Relaxed structures: R-3c Zr3O(0001) on Fm-3m Cu(111)

4 cells of Zr3O(0001) on 19 of Cu(111), with [1-210] along [2-53]; the film is strained by −2.5% and −2.5% in the plane and +2.1% along its normal. The learned potential PET-MAD placed the film on the substrate, for up to three pairs of terminations. DFT then relaxed up to 6 Å on each side of the interface, with the rest of the substrate held and the rest of the film rigid, and the same atoms of each slab alone.

The interface (114 Cu, 20 O and 60 Zr atoms), relaxed in r2SCAN+rVV10:
194
Lattice="-1.262 -10.929 0 8.8338 -6.5574 0 0 0 38.4" pbc="T T F"
Cu 5.048 -14.577 7.178
Cu 7.572 -14.577 7.178
Cu 1.262 -12.391 7.178
Cu 3.787 -12.391 7.178
Cu 6.31 -12.391 7.178
Cu 0.001 -10.205 7.178
Cu 2.525 -10.205 7.178
Cu 5.048 -10.205 7.178
Cu 7.572 -10.205 7.178
Cu 1.263 -8.019 7.178
Cu 3.787 -8.019 7.178
Cu 6.31 -8.019 7.178
Cu 0.001 -5.834 7.178
Cu 2.525 -5.834 7.178
Cu 5.048 -5.834 7.178
Cu 7.572 -5.834 7.178
Cu 1.263 -3.648 7.178
Cu 3.787 -3.648 7.178
Cu 0.001 -1.462 7.178
Cu 7.572 -16.034 9.206
Cu 3.786 -13.849 9.206
Cu 6.31 -13.849 9.206
Cu 0 -11.663 9.206
Cu 2.524 -11.663 9.206
Cu 5.048 -11.663 9.206
Cu 7.572 -11.663 9.206
Cu 1.262 -9.477 9.206
Cu 3.786 -9.477 9.206
Cu 6.31 -9.477 9.206
Cu 0 -7.291 9.206
Cu 2.524 -7.291 9.206
Cu 5.048 -7.291 9.206
Cu 7.572 -7.291 9.206
Cu 1.262 -5.106 9.206
Cu 3.786 -5.106 9.206
Cu 6.31 -5.106 9.206
Cu 0 -2.92 9.206
Cu 2.524 -2.92 9.206
Cu 6.315 -15.298 11.238
Cu 2.529 -13.113 11.238
Cu 5.053 -13.113 11.238
Cu 7.577 -13.113 11.238
Cu -1.257 -10.927 11.238
Cu 1.267 -10.927 11.238
Cu 3.791 -10.927 11.238
Cu 6.315 -10.927 11.238
Cu 0.005 -8.741 11.238
Cu 2.529 -8.741 11.238
Cu 5.053 -8.741 11.238
Cu 7.577 -8.741 11.238
Cu 1.267 -6.555 11.238
Cu 3.791 -6.555 11.238
Cu 6.315 -6.555 11.238
Cu 0.005 -4.369 11.238
Cu 2.529 -4.369 11.238
Cu 5.053 -4.369 11.238
Cu 1.267 -2.184 11.238
Cu 6.306 -12.39 13.227
Cu 7.575 -10.171 13.249
Cu 5.038 -14.582 13.271
Cu 7.6 -14.588 13.259
Cu 1.25 -12.392 13.311
Cu 3.757 -12.404 13.264
Cu 0.02 -10.208 13.313
Cu 2.523 -10.218 13.306
Cu 5.038 -10.194 13.262
Cu 1.292 -8.035 13.299
Cu 3.797 -8.018 13.321
Cu 6.315 -7.987 13.299
Cu 0.021 -5.835 13.253
Cu 2.535 -5.841 13.316
Cu 5.049 -5.828 13.324
Cu 7.586 -5.818 13.305
Cu 3.768 -3.658 13.306
Cu 1.261 -3.636 13.29
Cu 0.007 -1.436 13.303
Cu 6.345 -13.865 15.219
Cu 5.013 -11.698 15.218
Cu 7.571 -11.631 15.192
Cu 3.773 -13.881 15.322
Cu 6.277 -9.459 15.279
Cu 0.046 -7.284 15.283
Cu 1.254 -5.071 15.328
Cu -0.023 -2.875 15.327
Cu 7.618 -16.03 15.36
Cu -0.001 -11.656 15.42
Cu 2.499 -11.697 15.37
Cu 1.278 -9.493 15.402
Cu 3.766 -9.508 15.358
Cu 2.533 -7.289 15.403
Cu 5.039 -7.291 15.41
Cu 7.576 -7.267 15.386
Cu 3.786 -5.105 15.412
Cu 6.338 -5.107 15.366
Cu 2.5 -2.914 15.39
Cu 5.158 -13.194 17.247
Cu 7.592 -13.018 17.185
Cu 6.23 -11.012 17.189
Cu -0.169 -4.298 17.324
Cu 6.451 -15.22 17.381
Cu 3.818 -11.115 17.392
Cu 7.396 -8.776 17.404
Cu 0.064 -8.594 17.447
Cu 1.206 -6.402 17.431
Cu 7.572 -17.433 17.501
Cu 2.582 -13.217 17.458
Cu 1.293 -10.977 17.536
Cu 4.959 -8.886 17.453
Cu 2.512 -8.768 17.495
Cu 6.313 -6.569 17.494
Cu 5.165 -4.395 17.479
Cu 2.46 -4.324 17.474
Cu 1.136 -2.188 17.5
Cu 3.76 -6.556 17.552
Zr 7.64 -13.486 19.725
Zr 6.404 -10.545 19.729
Zr 5.754 -16.048 19.782
Zr 4.453 -13.117 19.75
Zr 1.333 -12.746 19.805
Zr 3.204 -10.196 19.79
Zr 0.081 -9.854 19.794
Zr 8.299 -8.008 19.786
Zr 5.121 -7.655 19.801
Zr 1.97 -7.321 19.804
Zr 3.842 -4.733 19.798
Zr 0.725 -4.38 19.775
O 7.854 -11.671 21.046
O 7.223 -17.122 21.096
O 2.806 -13.853 21.093
O 3.453 -8.386 21.098
Zr 7.471 -15.322 22.39
Zr 4.248 -14.958 22.392
Zr 6.181 -12.355 22.368
Zr 3.052 -12.06 22.399
Zr -0.173 -11.676 22.399
Zr 8.094 -9.875 22.38
Zr 4.89 -9.501 22.391
Zr 1.775 -9.082 22.41
Zr 6.816 -6.883 22.401
Zr 3.682 -6.591 22.41
Zr 0.455 -6.217 22.376
Zr 2.391 -3.616 22.401
O 4.71 -11.306 23.704
O 0.289 -8.019 23.706
O 5.337 -5.835 23.711
O 0.912 -2.56 23.704
Zr 5.727 -16.012 25.041
Zr 7.645 -13.523 25.036
Zr 4.529 -13.106 25.043
Zr 1.31 -12.733 25.041
Zr 6.358 -10.548 25.041
Zr 3.228 -10.245 25.036
Zr 0.112 -9.828 25.043
Zr 8.276 -8.059 25.036
Zr 5.16 -7.642 25.043
Zr 1.941 -7.269 25.041
Zr 3.859 -4.78 25.036
Zr 0.743 -4.363 25.043
O 5.968 -14.217 26.363
O 1.551 -10.938 26.363
O 6.599 -8.752 26.363
O 2.182 -5.474 26.363
Zr 7.404 -15.329 27.666
Zr 4.287 -14.901 27.666
Zr 6.21 -12.416 27.666
Zr 2.987 -12.05 27.666
Zr -0.13 -11.623 27.666
Zr 8.035 -9.864 27.666
Zr 4.918 -9.437 27.666
Zr 1.793 -9.137 27.666
Zr 6.841 -6.951 27.666
Zr 3.619 -6.586 27.666
Zr 0.501 -6.158 27.666
Zr 2.424 -3.673 27.666
O 7.233 -17.133 28.946
O 2.816 -13.854 28.946
O 7.864 -11.668 28.946
O 3.447 -8.389 28.946
Zr 5.724 -16.075 30.249
Zr 1.307 -12.796 30.249
Zr 6.354 -10.61 30.249
Zr 1.938 -7.331 30.249
Zr 7.695 -13.499 30.255
Zr 4.475 -13.071 30.262
Zr 3.278 -10.22 30.255
Zr 0.058 -9.793 30.262
Zr 8.326 -8.034 30.255
Zr 5.106 -7.607 30.262
Zr 3.909 -4.756 30.255
Zr 0.689 -4.328 30.262
O 4.705 -11.298 31.293
O 0.288 -8.019 31.293
O 5.336 -5.833 31.293
O 0.919 -2.554 31.293

The strained slab of R-3c Zr3O(0001) alone (20 O and 60 Zr atoms), relaxed in r2SCAN+rVV10:
80
Lattice="-1.262 -10.929 0 8.8338 -6.5574 0 0 0 25.6" pbc="T T F"
Zr 7.644 -13.45 7.048
Zr 3.227 -10.172 7.048
Zr 8.274 -7.986 7.048
Zr 3.858 -4.707 7.048
Zr 5.786 -16.039 7.06
Zr 4.482 -13.122 7.053
Zr 1.369 -12.761 7.06
Zr 6.417 -10.575 7.06
Zr 0.065 -9.844 7.053
Zr 5.113 -7.658 7.053
Zr 2 -7.296 7.06
Zr 0.696 -4.379 7.053
O 7.233 -17.122 8.362
O 2.817 -13.843 8.362
O 7.864 -11.657 8.362
O 3.447 -8.378 8.362
Zr 7.484 -15.316 9.629
Zr 4.26 -14.959 9.622
Zr 6.179 -12.351 9.629
Zr 3.067 -12.037 9.629
Zr -0.156 -11.681 9.622
Zr 8.115 -9.851 9.629
Zr 4.891 -9.495 9.622
Zr 1.762 -9.072 9.629
Zr 6.81 -6.887 9.629
Zr 3.698 -6.572 9.629
Zr 0.475 -6.216 9.622
Zr 2.393 -3.608 9.629
O 4.712 -11.294 10.955
O 0.295 -8.015 10.955
O 5.343 -5.829 10.955
O 0.926 -2.55 10.955
Zr 5.731 -16.005 12.293
Zr 7.649 -13.516 12.287
Zr 4.533 -13.099 12.295
Zr 1.314 -12.726 12.293
Zr 6.362 -10.54 12.293
Zr 3.233 -10.237 12.287
Zr 0.116 -9.82 12.295
Zr 8.28 -8.051 12.287
Zr 5.164 -7.634 12.295
Zr 1.945 -7.261 12.293
Zr 3.864 -4.772 12.287
Zr 0.747 -4.355 12.295
O 5.972 -14.209 13.615
O 1.555 -10.931 13.615
O 6.603 -8.745 13.615
O 2.186 -5.466 13.615
Zr 7.409 -15.321 14.918
Zr 4.291 -14.894 14.917
Zr 6.214 -12.408 14.917
Zr 2.992 -12.042 14.918
Zr -0.126 -11.615 14.917
Zr 8.04 -9.857 14.918
Zr 4.922 -9.429 14.917
Zr 1.797 -9.129 14.917
Zr 6.845 -6.944 14.917
Zr 3.623 -6.578 14.918
Zr 0.505 -6.151 14.917
Zr 2.428 -3.665 14.917
O 7.237 -17.125 16.197
O 2.82 -13.846 16.197
O 7.868 -11.66 16.197
O 3.451 -8.382 16.197
Zr 5.728 -16.067 17.5
Zr 7.699 -13.491 17.506
Zr 4.479 -13.064 17.514
Zr 1.311 -12.788 17.5
Zr 6.359 -10.602 17.5
Zr 3.283 -10.213 17.506
Zr 0.063 -9.785 17.514
Zr 8.33 -8.027 17.506
Zr 5.11 -7.599 17.514
Zr 1.942 -7.324 17.5
Zr 3.914 -4.748 17.506
Zr 0.694 -4.321 17.514
O 4.709 -11.29 18.544
O 0.293 -8.011 18.544
O 5.34 -5.825 18.544
O 0.923 -2.547 18.544

The interface (114 Cu, 20 O and 60 Zr atoms), relaxed in r2SCAN+rVV10:
194
Lattice="-1.262 -10.929 0 8.8338 -6.5574 0 0 0 38.4" pbc="T T F"
Cu 5.048 -14.577 7.576
Cu 7.572 -14.577 7.576
Cu 1.262 -12.391 7.576
Cu 3.787 -12.391 7.576
Cu 6.31 -12.391 7.576
Cu 0.001 -10.205 7.576
Cu 2.525 -10.205 7.576
Cu 5.048 -10.205 7.576
Cu 7.572 -10.205 7.576
Cu 1.263 -8.019 7.576
Cu 3.787 -8.019 7.576
Cu 6.31 -8.019 7.576
Cu 0.001 -5.834 7.576
Cu 2.525 -5.834 7.576
Cu 5.048 -5.834 7.576
Cu 7.572 -5.834 7.576
Cu 1.263 -3.648 7.576
Cu 3.787 -3.648 7.576
Cu 0.001 -1.462 7.576
Cu 7.572 -16.034 9.604
Cu 3.786 -13.849 9.604
Cu 6.31 -13.849 9.604
Cu 0 -11.663 9.604
Cu 2.524 -11.663 9.604
Cu 5.048 -11.663 9.604
Cu 7.572 -11.663 9.604
Cu 1.262 -9.477 9.604
Cu 3.786 -9.477 9.604
Cu 6.31 -9.477 9.604
Cu 0 -7.291 9.604
Cu 2.524 -7.291 9.604
Cu 5.048 -7.291 9.604
Cu 7.572 -7.291 9.604
Cu 1.262 -5.106 9.604
Cu 3.786 -5.106 9.604
Cu 6.31 -5.106 9.604
Cu 0 -2.92 9.604
Cu 2.524 -2.92 9.604
Cu 6.315 -15.298 11.636
Cu 2.529 -13.113 11.636
Cu 5.053 -13.113 11.636
Cu 7.577 -13.113 11.636
Cu -1.257 -10.927 11.636
Cu 1.267 -10.927 11.636
Cu 3.791 -10.927 11.636
Cu 6.315 -10.927 11.636
Cu 0.005 -8.741 11.636
Cu 2.529 -8.741 11.636
Cu 5.053 -8.741 11.636
Cu 7.577 -8.741 11.636
Cu 1.267 -6.555 11.636
Cu 3.791 -6.555 11.636
Cu 6.315 -6.555 11.636
Cu 0.005 -4.369 11.636
Cu 2.529 -4.369 11.636
Cu 5.053 -4.369 11.636
Cu 1.267 -2.184 11.636
Cu 1.265 -12.377 13.645
Cu 1.259 -3.657 13.646
Cu 3.81 -3.647 13.643
Cu 5.069 -14.584 13.681
Cu 7.583 -14.574 13.727
Cu 3.794 -12.376 13.674
Cu 6.304 -12.396 13.711
Cu 0.011 -10.19 13.685
Cu 2.532 -10.172 13.686
Cu 5.048 -10.201 13.702
Cu 7.555 -10.218 13.689
Cu 1.274 -7.999 13.714
Cu 3.804 -8.006 13.702
Cu 6.324 -8.028 13.706
Cu -0.004 -5.835 13.682
Cu 2.546 -5.836 13.678
Cu 5.086 -5.843 13.688
Cu 7.596 -5.843 13.712
Cu -0.002 -1.466 13.676
Cu 2.525 -2.926 15.604
Cu 3.79 -13.823 15.682
Cu -0.019 -11.681 15.689
Cu 2.509 -11.626 15.67
Cu 1.287 -5.123 15.693
Cu 3.829 -5.108 15.675
Cu -0.022 -2.957 15.677
Cu 7.6 -16.047 15.79
Cu 6.293 -13.863 15.787
Cu 7.542 -11.698 15.762
Cu 5.024 -11.631 15.777
Cu 3.762 -9.466 15.771
Cu 6.313 -9.508 15.777
Cu 1.249 -9.435 15.76
Cu 0 -7.265 15.791
Cu 2.57 -7.286 15.782
Cu 5.074 -7.276 15.771
Cu 7.559 -7.334 15.784
Cu 6.36 -5.115 15.755
Cu 2.411 -13.063 17.632
Cu 1.218 -10.948 17.672
Cu 5.043 -8.745 17.692
Cu 0.023 -4.409 17.666
Cu 2.631 -4.311 17.658
Cu 5.065 -4.338 17.66
Cu 1.269 -2.321 17.653
Cu 4.965 -13.004 17.773
Cu 8.77 -6.688 17.777
Cu 1.397 -6.562 17.786
Cu 6.384 -15.345 17.9
Cu 7.487 -13.16 17.911
Cu 6.302 -10.988 17.942
Cu 3.64 -10.941 17.901
Cu 7.643 -8.87 17.919
Cu -0.005 -8.655 17.904
Cu 2.47 -8.732 17.941
Cu 6.354 -6.522 17.941
Cu 3.848 -6.438 17.899
O 4.414 -14.228 19.369
O -0.007 -10.873 19.374
O 0.568 -5.468 19.372
O 5.025 -8.726 19.593
Zr 2.914 -13.142 20.312
Zr 2.246 -4.71 20.329
Zr 1.055 -1.788 20.312
Zr 7.33 -16.392 20.396
Zr 6.058 -13.467 20.402
Zr 7.917 -10.955 20.365
Zr 4.809 -10.563 20.404
Zr 1.646 -10.132 20.38
Zr 6.711 -7.995 20.417
Zr 3.53 -7.636 20.409
Zr 0.393 -7.273 20.409
Zr 5.488 -5.113 20.366
O 6.269 -11.658 21.715
O 1.859 -8.349 21.722
O 6.932 -6.182 21.718
O 2.496 -2.899 21.655
Zr 5.889 -15.313 23.01
Zr 7.721 -12.743 23.01
Zr 4.588 -12.355 23.005
Zr 1.475 -12.031 22.965
Zr 6.514 -9.853 23.016
Zr 3.307 -9.458 23.019
Zr 0.188 -9.057 23.014
Zr 8.382 -7.282 23.01
Zr 5.242 -6.872 23.015
Zr 2.095 -6.545 23.01
Zr 3.939 -4.002 22.964
Zr 0.814 -3.59 22.96
O 7.544 -14.556 24.331
O 3.121 -11.283 24.321
O 8.184 -9.097 24.32
O 3.759 -5.802 24.32
Zr 7.367 -16.362 25.658
Zr 6.066 -13.501 25.651
Zr 2.95 -13.084 25.658
Zr 7.998 -10.898 25.658
Zr 4.779 -10.525 25.656
Zr 1.649 -10.222 25.651
Zr 6.697 -8.036 25.651
Zr 3.581 -7.619 25.658
Zr 0.362 -7.246 25.656
Zr 5.41 -5.061 25.656
Zr 2.28 -4.757 25.651
Zr 0.993 -1.782 25.656
O 4.39 -14.19 26.976
O -0.027 -10.911 26.976
O 5.021 -8.725 26.976
O 0.604 -5.446 26.976
Zr 5.827 -15.305 28.28
Zr 7.754 -12.69 28.278
Zr 4.635 -12.389 28.282
Zr 1.41 -12.027 28.28
Zr 6.458 -9.841 28.28
Zr 3.337 -9.412 28.278
Zr 0.218 -9.11 28.282
Zr 8.385 -7.226 28.278
Zr 5.266 -6.924 28.282
Zr 2.041 -6.562 28.28
Zr 3.968 -3.947 28.278
Zr 0.849 -3.646 28.282
O 6.284 -11.642 29.547
O 1.867 -8.363 29.547
O 6.915 -6.177 29.547
O 2.498 -2.899 29.547
Zr 7.309 -16.384 30.897
Zr 6.076 -13.446 30.889
Zr 2.892 -13.105 30.897
Zr 7.94 -10.919 30.897
Zr 4.824 -10.554 30.886
Zr 1.659 -10.167 30.889
Zr 6.707 -7.981 30.889
Zr 3.523 -7.64 30.897
Zr 0.407 -7.276 30.886
Zr 5.455 -5.09 30.886
Zr 2.29 -4.703 30.889
Zr 1.039 -1.811 30.886

The strained slab of R-3c Zr3O(0001) alone (20 O and 60 Zr atoms), relaxed in r2SCAN+rVV10:
80
Lattice="-1.262 -10.929 0 8.8338 -6.5574 0 0 0 25.6" pbc="T T F"
O 4.401 -14.192 7.001
O -0.016 -10.913 7.001
O 5.032 -8.727 7.001
O 0.615 -5.449 7.001
Zr 7.355 -16.436 8.039
Zr 6.019 -13.442 8.05
Zr 2.938 -13.158 8.038
Zr 7.986 -10.972 8.038
Zr 1.602 -10.163 8.05
Zr 6.65 -7.977 8.05
Zr 3.569 -7.693 8.039
Zr 2.232 -4.699 8.049
Zr 4.848 -10.506 8.051
Zr 0.431 -7.227 8.052
Zr 5.479 -5.042 8.052
Zr 1.062 -1.763 8.051
O 6.286 -11.641 9.374
O 1.869 -8.362 9.374
O 6.917 -6.176 9.374
O 2.5 -2.898 9.374
Zr 5.893 -15.299 10.644
Zr 7.738 -12.744 10.642
Zr 4.604 -12.341 10.644
Zr 1.476 -12.02 10.644
Zr 6.523 -9.834 10.644
Zr 3.321 -9.465 10.643
Zr 0.187 -9.062 10.644
Zr 8.369 -7.279 10.643
Zr 5.235 -6.877 10.644
Zr 2.107 -6.556 10.644
Zr 3.952 -4.001 10.642
Zr 0.818 -3.598 10.644
O 7.55 -14.556 11.969
O 3.133 -11.277 11.969
O 8.181 -9.092 11.969
O 3.765 -5.813 11.969
Zr 7.373 -16.362 13.307
Zr 6.072 -13.501 13.3
Zr 2.956 -13.084 13.307
Zr 8.004 -10.898 13.307
Zr 4.785 -10.525 13.305
Zr 1.655 -10.222 13.3
Zr 6.703 -8.036 13.3
Zr 3.587 -7.619 13.307
Zr 0.368 -7.246 13.305
Zr 5.416 -5.061 13.305
Zr 2.286 -4.757 13.3
Zr 0.999 -1.782 13.305
O 4.396 -14.189 14.625
O -0.021 -10.911 14.625
O 5.027 -8.725 14.625
O 0.61 -5.446 14.625
Zr 5.833 -15.305 15.929
Zr 7.76 -12.69 15.927
Zr 4.641 -12.389 15.93
Zr 1.416 -12.027 15.929
Zr 6.464 -9.841 15.929
Zr 3.343 -9.412 15.927
Zr 0.224 -9.11 15.93
Zr 8.391 -7.226 15.927
Zr 5.272 -6.924 15.93
Zr 2.047 -6.562 15.929
Zr 3.974 -3.947 15.927
Zr 0.855 -3.646 15.93
O 6.29 -11.642 17.196
O 1.873 -8.363 17.196
O 6.921 -6.177 17.196
O 2.504 -2.899 17.196
Zr 7.315 -16.384 18.546
Zr 6.082 -13.446 18.538
Zr 2.898 -13.105 18.546
Zr 7.946 -10.919 18.546
Zr 4.83 -10.554 18.535
Zr 1.665 -10.167 18.538
Zr 6.713 -7.981 18.538
Zr 3.529 -7.64 18.546
Zr 0.413 -7.275 18.535
Zr 5.461 -5.09 18.535
Zr 2.296 -4.703 18.538
Zr 1.044 -1.811 18.535
